Relaxed point defects in Pd3Zn (I4/mmm)

Each is one defect in a periodic cell, named by the atoms that it adds and removes. Nearby atoms may have rearranged, and its site needn't be the most stable one. Unless it was free, the lattice is the bulk crystal's, which may come from another functional.

One Pd vacancy (Pd47Zn16), relaxed in r2SCAN:
63
Lattice="0 7.8009 7.6434 7.8009 0 7.6434 15.6017 15.6017 15.2868" pbc="T T T"
Zn 3.9 0 3.822
Zn 0 3.9 3.822
Zn 3.9 3.9 3.822
Pd 3.9 1.944 5.72
Pd 1.944 3.9 5.72
Zn 5.828 1.973 7.643
Pd 3.9 3.9 7.643
Pd 7.801 3.923 7.643
Zn 1.973 5.828 7.643
Zn 5.849 5.849 7.643
Pd 3.923 7.801 7.643
Pd 7.801 7.801 7.643
Pd 7.801 1.913 9.451
Pd 1.913 7.801 9.451
Pd 9.745 3.901 9.567
Pd 7.801 5.856 9.562
Pd 5.856 7.801 9.562
Pd 9.745 7.801 9.562
Pd 3.901 9.745 9.567
Pd 7.801 9.745 9.562
Pd 5.879 5.879 11.492
Pd 9.722 5.879 11.492
Zn 7.801 7.801 11.512
Zn 11.701 7.801 11.465
Pd 5.879 9.722 11.492
Pd 9.722 9.722 11.492
Zn 7.801 11.701 11.465
Zn 11.701 11.701 11.465
Pd 11.702 5.857 13.363
Pd 11.702 9.745 13.363
Pd 5.857 11.702 13.363
Pd 9.745 11.702 13.363
Pd 9.714 7.801 13.479
Pd 7.801 9.714 13.479
Zn 9.773 9.773 15.287
Zn 13.65 9.752 15.287
Pd 11.701 11.701 15.287
Pd 15.602 11.678 15.287
Zn 13.629 13.629 15.287
Zn 9.752 13.65 15.287
Pd 11.678 15.602 15.287
Pd 15.602 13.689 17.094
Pd 13.689 15.602 17.094
Pd 13.658 11.7 17.21
Pd 17.546 11.7 17.21
Pd 11.7 13.658 17.21
Pd 11.7 17.546 17.21
Pd 13.68 13.68 19.081
Pd 17.523 13.68 19.081
Zn 15.602 15.602 19.062
Pd 13.68 17.523 19.081
Pd 17.523 17.523 19.081
Pd 15.602 13.657 21.012
Pd 19.501 13.658 21.007
Pd 13.657 15.602 21.012
Pd 17.546 15.602 21.012
Pd 15.602 17.546 21.012
Pd 13.658 19.501 21.007
Pd 21.49 15.602 21.123
Pd 15.602 21.49 21.123
Zn 17.553 17.553 22.93
Pd 21.459 19.503 24.854
Pd 19.503 21.459 24.854
